Relaxed structures: F-43m TiPtSn(110) on Pnma YAlO3(001)

3 cells of TiPtSn(110) on 2 of YAlO3(001), with [1-1-2] along [010]; the film is strained by −0.8% and −2.8% in the plane and +1.7% along its normal. The learned potential PET-MAD placed the film on the substrate, for up to three pairs of terminations. DFT then relaxed up to 6 Å on each side of the interface, with the rest of the substrate held and the rest of the film rigid, and the same atoms of each slab alone.

The interface (28 Al, 84 O, 33 Pt, 33 Sn, 33 Ti and 28 Y atoms), relaxed in r2SCAN+rVV10:
239
Lattice="0 7.3587 0 -10.6164 0 0 0 0 56" pbc="T T F"
O -8.899 0.129 7.09
O -3.591 0.129 7.09
O -8.899 3.551 7.088
O -3.59 3.551 7.088
O -10.599 5.519 7.63
O -5.291 5.519 7.63
Y -7.851 1.843 7.926
Y -2.543 1.843 7.926
Y -8.189 5.521 7.896
Y -2.881 5.521 7.896
O -5.518 1.84 8.123
O -0.21 1.84 8.123
Al -10.458 3.725 8.052
Al -5.15 3.725 8.052
Al -10.459 7.313 8.053
Al -5.151 7.313 8.053
O -6.829 3.954 9.015
O -1.521 3.954 9.015
O -6.828 7.083 9.017
O -1.52 7.083 9.017
O -9.535 3.957 9.606
O -4.227 3.957 9.606
O -9.534 7.078 9.604
O -4.226 7.078 9.604
O -8.104 1.839 10.137
O -2.796 1.839 10.137
Y -5.6 5.519 10.483
Y -0.292 5.519 10.483
Al -7.952 0.001 10.57
Al -2.644 0.001 10.57
Y -10.363 1.84 10.624
Y -5.055 1.84 10.624
Al -7.952 3.677 10.57
Al -2.644 3.677 10.57
O -7.826 5.518 10.995
O -2.518 5.518 10.995
O -6.411 0.337 11.642
O -1.103 0.337 11.642
O -6.411 3.342 11.641
O -1.103 3.342 11.641
O -9.051 0.328 12.112
O -3.743 0.328 12.112
O -9.051 3.351 12.112
O -3.743 3.351 12.112
O -10.505 5.519 12.727
O -5.197 5.519 12.727
Y -7.686 1.84 13.095
Y -2.378 1.84 13.095
Al -5.308 0 13.156
Al 0 0 13.156
Al -5.308 3.679 13.156
Al 0 3.679 13.156
Y -8.239 5.519 13.217
Y -2.93 5.519 13.217
O -5.419 1.84 13.586
O -0.111 1.84 13.586
O -6.864 4.001 14.223
O -1.556 4.001 14.223
O -6.864 7.037 14.223
O -1.556 7.037 14.223
O -9.518 4.001 14.674
O -4.21 4.001 14.674
O -9.518 7.037 14.674
O -4.21 7.037 14.674
O -8.073 1.84 15.311
O -2.765 1.84 15.311
Al -7.962 0 15.74
Al -2.654 0 15.74
Al -7.962 3.679 15.74
Al -2.654 3.679 15.74
Y -5.585 5.519 15.68
Y -0.276 5.519 15.68
Y -10.34 1.84 15.801
Y -5.032 1.84 15.801
O -7.851 5.519 16.17
O -2.543 5.519 16.17
O -6.406 0.322 16.807
O -1.098 0.322 16.807
O -6.406 3.357 16.807
O -1.098 3.357 16.807
O -9.06 0.322 17.258
O -3.752 0.322 17.258
O -9.06 3.357 17.258
O -3.752 3.357 17.258
O -10.505 5.519 17.895
O -5.197 5.519 17.895
Al -5.308 0 18.324
Al 0 0 18.324
Y -7.686 1.84 18.264
Y -2.378 1.84 18.264
Al -5.308 3.679 18.324
Al 0 3.679 18.324
Y -8.239 5.519 18.385
Y -2.93 5.519 18.385
O -5.419 1.84 18.754
O -0.111 1.84 18.754
O -6.851 3.99 19.369
O -1.586 4.004 19.364
O -6.835 7.049 19.395
O -1.584 7.022 19.372
O -9.5 3.995 19.811
O -9.504 7.049 19.85
O -4.214 3.985 19.889
O -4.217 7.06 19.883
O -8.029 1.825 20.465
O -2.806 1.833 20.493
Y -5.554 5.528 20.841
Y -0.328 5.511 20.774
Al -7.92 0.035 20.913
Al -7.928 3.644 20.876
Al -2.674 0.024 20.971
Y -5.051 1.778 20.962
Y -10.325 1.87 20.971
Al -2.64 3.639 20.96
O -7.811 5.52 21.226
O -2.63 5.513 21.397
O -1.082 0.252 21.838
O -1.003 3.474 21.828
O -6.356 3.417 21.947
O -6.331 0.259 22.03
O -9.012 3.356 22.353
O -9.019 0.289 22.488
O -3.705 3.247 22.608
O -3.768 0.352 22.653
O -10.395 5.582 23.029
O -5.267 5.425 23.222
Al -0.111 0.022 23.294
Al -5.269 3.662 23.348
Y -8.175 5.564 23.337
Al -10.588 3.724 23.387
Y -2.829 5.541 23.645
O -0.014 1.824 23.717
Al -5.389 7.217 23.659
Y -8.135 1.864 23.894
Y -2.403 1.887 24.087
O -1.469 3.95 24.34
O -6.006 2.496 24.427
O -7.13 7.101 24.427
O -1.436 7.086 24.517
O -9.027 4.067 24.742
Pt -4.361 7.143 26.189
Ti -5.502 2.084 26.277
Sn -3.835 4.423 26.429
Ti -1.842 6.886 26.435
Sn -0.176 1.802 26.63
Ti -9.137 4.168 26.581
Pt -1.122 4.338 26.615
Sn -6.989 6.929 26.599
Pt -8.144 1.892 26.822
Sn -3.69 0.682 28.642
Pt -4.505 3.204 28.733
Ti -1.912 3.151 28.747
Pt -8.085 5.605 28.658
Ti -5.374 5.64 28.657
Sn -0.145 5.561 28.721
Ti -9.009 0.658 28.801
Pt -1.039 0.659 28.85
Sn -7.116 3.173 28.818
Ti -5.392 1.929 30.928
Ti -8.954 4.391 30.915
Pt -0.987 4.383 30.949
Sn -7.175 6.781 30.919
Pt -4.53 6.841 30.919
Pt -8.062 1.918 30.964
Sn -0.099 1.907 30.975
Sn -3.643 4.358 30.953
Ti -1.894 6.829 30.964
Ti -8.949 0.7 33.156
Sn -3.639 0.661 33.156
Pt -0.983 0.7 33.156
Sn -7.178 3.114 33.156
Pt -4.521 3.153 33.156
Ti -1.871 3.153 33.156
Pt -8.06 5.606 33.156
Ti -5.41 5.606 33.156
Sn -0.1 5.567 33.156
Pt -8.06 1.926 35.378
Ti -5.41 1.927 35.378
Sn -0.1 1.888 35.378
Sn -3.639 4.34 35.378
Ti -8.949 4.379 35.378
Pt -0.983 4.379 35.378
Sn -7.178 6.793 35.378
Pt -4.521 6.832 35.378
Ti -1.871 6.832 35.378
Ti -8.949 0.7 37.6
Sn -3.639 0.661 37.6
Pt -0.983 0.7 37.6
Sn -7.178 3.114 37.6
Pt -4.521 3.153 37.6
Ti -1.871 3.153 37.6
Pt -8.06 5.606 37.6
Ti -5.41 5.606 37.6
Sn -0.1 5.567 37.6
Pt -8.06 1.926 39.822
Ti -5.41 1.927 39.822
Sn -0.1 1.888 39.822
Sn -3.639 4.34 39.822
Ti -8.949 4.379 39.822
Pt -0.983 4.379 39.822
Sn -7.178 6.793 39.822
Pt -4.521 6.832 39.822
Ti -1.871 6.832 39.822
Ti -8.949 0.7 42.044
Sn -3.639 0.661 42.044
Pt -0.983 0.7 42.044
Sn -7.178 3.114 42.044
Pt -4.521 3.153 42.044
Ti -1.871 3.153 42.044
Pt -8.06 5.606 42.044
Ti -5.41 5.606 42.044
Sn -0.1 5.567 42.044
Ti -5.41 1.928 44.237
Ti -8.949 4.381 44.237
Ti -1.871 6.834 44.237
Pt -8.064 1.924 44.254
Sn -0.1 1.888 44.26
Sn -3.639 4.341 44.26
Pt -0.987 4.377 44.254
Sn -7.178 6.794 44.26
Pt -4.525 6.83 44.254
Sn -3.622 0.683 46.429
Sn -7.161 3.136 46.429
Sn -0.084 5.589 46.429
Ti -8.955 0.698 46.511
Pt -0.987 0.696 46.465
Pt -4.526 3.149 46.465
Ti -1.877 3.151 46.511
Pt -8.064 5.602 46.465
Ti -5.416 5.604 46.511
Pt -8.102 1.838 48.545
Ti -5.487 1.799 48.54
Ti -9.025 4.252 48.54
Pt -1.025 4.29 48.545
Pt -4.563 6.743 48.545
Ti -1.948 6.705 48.54
Sn -0.202 1.7 48.936
Sn -3.741 4.153 48.936
Sn -7.28 6.606 48.936

The strained slab of F-43m TiPtSn(110) alone (33 Pt, 33 Sn and 33 Ti atoms), relaxed in r2SCAN+rVV10:
99
Lattice="0 7.3587 0 -10.6164 0 0 0 0 35.84" pbc="T T F"
Sn -4.816 2.116 6.529
Sn -1.277 4.569 6.529
Sn -8.355 7.022 6.529
Ti -10.057 1.983 6.991
Pt -2.068 1.959 6.986
Pt -9.146 4.412 6.986
Ti -6.519 4.436 6.991
Pt -5.607 6.865 6.986
Ti -2.98 6.889 6.991
Pt -9.139 0.644 9.034
Ti -6.479 0.614 9.004
Pt -5.601 3.097 9.034
Ti -2.941 3.067 9.004
Ti -10.018 5.52 9.004
Pt -2.062 5.55 9.034
Sn -1.151 0.651 9.089
Sn -8.229 3.104 9.089
Sn -4.69 5.557 9.089
Sn -4.711 1.895 11.248
Sn -1.172 4.348 11.248
Sn -8.25 6.801 11.248
Ti -10.017 1.855 11.271
Pt -2.053 1.855 11.273
Pt -9.131 4.308 11.273
Ti -6.479 4.308 11.271
Pt -5.592 6.761 11.273
Ti -2.94 6.761 11.271
Pt -9.128 0.627 13.475
Ti -6.478 0.626 13.475
Sn -1.168 0.666 13.475
Sn -8.245 3.118 13.475
Pt -5.589 3.08 13.475
Ti -2.939 3.079 13.475
Ti -10.017 5.532 13.475
Pt -2.051 5.533 13.475
Sn -4.707 5.571 13.475
Ti -10.017 1.853 15.697
Sn -4.707 1.892 15.697
Pt -2.051 1.853 15.697
Pt -9.128 4.306 15.697
Ti -6.478 4.306 15.697
Sn -1.168 4.345 15.697
Sn -8.245 6.798 15.697
Pt -5.589 6.759 15.697
Ti -2.939 6.759 15.697
Pt -9.128 0.627 17.919
Ti -6.478 0.626 17.919
Sn -1.168 0.666 17.919
Sn -8.245 3.118 17.919
Pt -5.589 3.08 17.919
Ti -2.939 3.079 17.919
Ti -10.017 5.532 17.919
Pt -2.051 5.533 17.919
Sn -4.707 5.571 17.919
Ti -10.017 1.853 20.141
Sn -4.707 1.892 20.141
Pt -2.051 1.853 20.141
Pt -9.128 4.306 20.141
Ti -6.478 4.306 20.141
Sn -1.168 4.345 20.141
Sn -8.245 6.798 20.141
Pt -5.589 6.759 20.141
Ti -2.939 6.759 20.141
Pt -9.128 0.627 22.363
Ti -6.478 0.626 22.363
Sn -1.168 0.666 22.363
Sn -8.245 3.118 22.363
Pt -5.589 3.08 22.363
Ti -2.939 3.079 22.363
Ti -10.017 5.532 22.363
Pt -2.051 5.533 22.363
Sn -4.707 5.571 22.363
Ti -10.017 1.851 24.556
Sn -4.707 1.892 24.578
Pt -2.054 1.855 24.573
Pt -9.132 4.308 24.573
Ti -6.478 4.304 24.556
Sn -1.168 4.345 24.578
Sn -8.246 6.797 24.578
Pt -5.593 6.761 24.573
Ti -2.939 6.757 24.556
Sn -1.151 0.644 26.748
Sn -8.229 3.097 26.748
Sn -4.69 5.55 26.748
Pt -9.132 0.631 26.784
Ti -6.484 0.628 26.83
Pt -5.594 3.083 26.784
Ti -2.945 3.081 26.83
Ti -10.023 5.534 26.83
Pt -2.055 5.536 26.784
Pt -2.092 1.942 28.864
Ti -10.093 1.98 28.858
Pt -9.17 4.395 28.864
Ti -6.554 4.433 28.858
Pt -5.631 6.848 28.864
Ti -3.016 6.886 28.858
Sn -4.809 2.079 29.255
Sn -1.27 4.532 29.255
Sn -8.348 6.985 29.255

The interface (28 Al, 84 O, 33 Pt, 33 Sn, 33 Ti and 28 Y atoms), relaxed in r2SCAN+rVV10:
239
Lattice="0 7.3587 0 -10.6164 0 0 0 0 56" pbc="T T F"
O -7.224 0.106 7.113
O -1.916 0.106 7.113
O -8.912 3.605 7.201
O -3.604 3.605 7.201
O -10.472 5.619 7.713
O -5.163 5.619 7.713
Y -8.159 5.644 8.041
Y -2.851 5.644 8.041
Y -7.856 1.975 8.099
Y -2.548 1.975 8.099
Al -5.666 7.308 8.142
Al -0.358 7.308 8.142
Al -10.424 3.791 8.185
Al -5.116 3.791 8.185
O -5.422 1.831 8.307
O -0.114 1.831 8.307
O -6.816 3.99 9.071
O -1.508 3.99 9.071
O -6.749 6.945 9.496
O -1.44 6.945 9.496
O -9.423 7.127 9.527
O -4.115 7.127 9.527
O -9.529 3.94 9.767
O -4.221 3.94 9.767
O -8.046 1.857 10.328
O -2.738 1.857 10.328
Y -5.52 5.529 10.703
Y -0.212 5.529 10.703
Y -10.365 1.824 10.755
Y -5.057 1.824 10.755
Al -7.955 3.687 10.769
Al -2.647 3.687 10.769
Al -7.955 7.352 10.774
Al -2.647 7.352 10.774
O -7.866 5.495 11.216
O -2.558 5.495 11.216
O -6.384 3.365 11.795
O -1.076 3.365 11.795
O -6.432 0.361 11.894
O -1.124 0.361 11.894
O -9.096 0.319 12.239
O -3.788 0.319 12.239
O -9.049 3.343 12.303
O -3.74 3.343 12.303
O -10.505 5.519 12.921
O -5.197 5.519 12.921
Y -7.686 1.84 13.289
Y -2.378 1.84 13.289
Al -5.308 0 13.35
Al 0 0 13.35
Al -5.308 3.679 13.35
Al 0 3.679 13.35
Y -8.239 5.519 13.411
Y -2.93 5.519 13.411
O -5.419 1.84 13.779
O -0.111 1.84 13.779
O -6.864 4.001 14.416
O -1.556 4.001 14.416
O -6.864 7.037 14.416
O -1.556 7.037 14.416
O -9.518 4.001 14.868
O -4.21 4.001 14.868
O -9.518 7.037 14.868
O -4.21 7.037 14.868
O -8.073 1.84 15.505
O -2.765 1.84 15.505
Al -7.962 0 15.934
Al -2.654 0 15.934
Al -7.962 3.679 15.934
Al -2.654 3.679 15.934
Y -5.585 5.519 15.873
Y -0.276 5.519 15.873
Y -10.34 1.84 15.995
Y -5.032 1.84 15.995
O -7.851 5.519 16.363
O -2.543 5.519 16.363
O -6.406 0.322 17
O -1.098 0.322 17
O -6.406 3.357 17
O -1.098 3.357 17
O -9.06 0.322 17.452
O -3.752 0.322 17.452
O -9.06 3.357 17.452
O -3.752 3.357 17.452
O -10.505 5.519 18.089
O -5.197 5.519 18.089
Al -5.308 0 18.518
Al 0 0 18.518
Y -7.686 1.84 18.457
Y -2.378 1.84 18.457
Al -5.308 3.679 18.518
Al 0 3.679 18.518
Y -8.239 5.519 18.579
Y -2.93 5.519 18.579
O -5.419 1.84 18.948
O -0.111 1.84 18.948
O -6.908 4.005 19.505
O -1.553 3.989 19.577
O -6.876 7.049 19.58
O -1.539 7.051 19.611
O -4.188 4.007 20.032
O -9.535 7.057 20.042
O -9.544 3.956 20.055
O -4.207 7.045 20.061
O -8.068 1.837 20.677
O -2.772 1.831 20.701
Y -5.651 5.502 20.962
Al -7.992 0.009 21.121
Al -2.627 0.013 21.122
Al -7.969 3.656 21.071
Al -2.637 3.66 21.093
Y -0.217 5.512 21.075
Y -5.077 1.742 21.209
Y -10.35 1.834 21.159
O -7.989 5.492 21.467
O -2.477 5.521 21.497
O -6.353 3.478 21.918
O -6.45 0.05 22.172
O -1.036 3.382 22.162
O -1.103 0.337 22.287
O -9.062 0.407 22.63
O -3.714 0.294 22.698
O -3.703 3.345 22.679
O -9.026 3.386 22.744
O -5.1 5.45 23.169
Al -5.375 3.614 23.43
O -10.407 5.595 23.375
Y -2.917 5.548 23.626
Al -5.311 7.328 23.647
O -5.602 1.798 23.662
Al -0.031 3.747 23.745
Y -8.145 5.504 23.698
Al -10.558 0.06 23.756
Y -2.393 1.879 23.791
Y -7.868 1.92 23.994
O -0.179 1.889 24.275
O -6.775 3.925 24.489
O -1.662 4.057 24.563
O -1.831 7.093 24.925
O -9.241 0.276 25.151
Pt -5.484 6.754 26.177
Ti -10.106 1.774 26.309
Ti -6.433 4.275 26.349
Sn -4.726 2.047 26.384
Pt -9.121 4.094 26.405
Ti -2.887 6.933 26.507
Sn -1.095 4.257 26.601
Sn -8.122 6.587 26.689
Pt -2.088 1.868 26.881
Ti -6.388 0.689 28.647
Sn -4.727 5.621 28.571
Pt -9.022 0.586 28.706
Sn -8.214 3.092 28.666
Pt -5.559 3.112 28.747
Ti -9.973 5.494 28.687
Pt -2.053 5.566 28.678
Ti -2.956 3.111 28.774
Sn -1.014 0.608 28.851
Ti -9.945 1.857 30.922
Sn -4.672 1.891 30.931
Pt -2.018 1.868 30.947
Pt -9.091 4.31 30.901
Ti -6.433 4.323 30.902
Sn -1.129 4.357 30.906
Sn -8.179 6.792 30.924
Pt -5.533 6.764 30.882
Ti -2.915 6.755 30.893
Pt -9.085 0.636 33.124
Ti -6.435 0.635 33.124
Sn -1.125 0.674 33.124
Sn -8.202 3.127 33.124
Pt -5.546 3.089 33.124
Ti -2.896 3.088 33.124
Ti -9.973 5.541 33.124
Pt -2.007 5.542 33.124
Sn -4.663 5.58 33.124
Ti -9.973 1.862 35.346
Sn -4.663 1.901 35.346
Pt -2.007 1.862 35.346
Pt -9.085 4.315 35.346
Ti -6.435 4.315 35.346
Sn -1.125 4.354 35.346
Sn -8.202 6.807 35.346
Pt -5.546 6.768 35.346
Ti -2.896 6.768 35.346
Pt -9.085 0.636 37.568
Ti -6.435 0.635 37.568
Sn -1.125 0.674 37.568
Sn -8.202 3.127 37.568
Pt -5.546 3.089 37.568
Ti -2.896 3.088 37.568
Ti -9.973 5.541 37.568
Pt -2.007 5.542 37.568
Sn -4.663 5.58 37.568
Ti -9.973 1.862 39.791
Sn -4.663 1.901 39.791
Pt -2.007 1.862 39.791
Pt -9.085 4.315 39.791
Ti -6.435 4.315 39.791
Sn -1.125 4.354 39.791
Sn -8.202 6.807 39.791
Pt -5.546 6.768 39.791
Ti -2.896 6.768 39.791
Pt -9.085 0.636 42.013
Ti -6.435 0.635 42.013
Sn -1.125 0.674 42.013
Sn -8.202 3.127 42.013
Pt -5.546 3.089 42.013
Ti -2.896 3.088 42.013
Ti -9.973 5.541 42.013
Pt -2.007 5.542 42.013
Sn -4.663 5.58 42.013
Ti -9.973 1.86 44.206
Sn -4.664 1.901 44.228
Pt -2.011 1.864 44.223
Pt -9.089 4.317 44.223
Ti -6.435 4.313 44.206
Sn -1.125 4.353 44.228
Sn -8.203 6.806 44.228
Pt -5.55 6.77 44.223
Ti -2.896 6.766 44.206
Pt -9.089 0.639 46.434
Sn -1.108 0.653 46.398
Sn -8.186 3.106 46.398
Pt -5.55 3.092 46.434
Pt -2.011 5.545 46.434
Sn -4.647 5.559 46.398
Ti -6.441 0.637 46.479
Ti -2.902 3.09 46.479
Ti -9.98 5.543 46.479
Ti -10.05 1.989 48.508
Pt -2.049 1.951 48.514
Pt -9.127 4.404 48.514
Ti -6.511 4.442 48.508
Pt -5.588 6.857 48.514
Ti -2.972 6.895 48.508
Sn -4.765 2.088 48.905
Sn -1.227 4.541 48.905
Sn -8.304 6.994 48.905
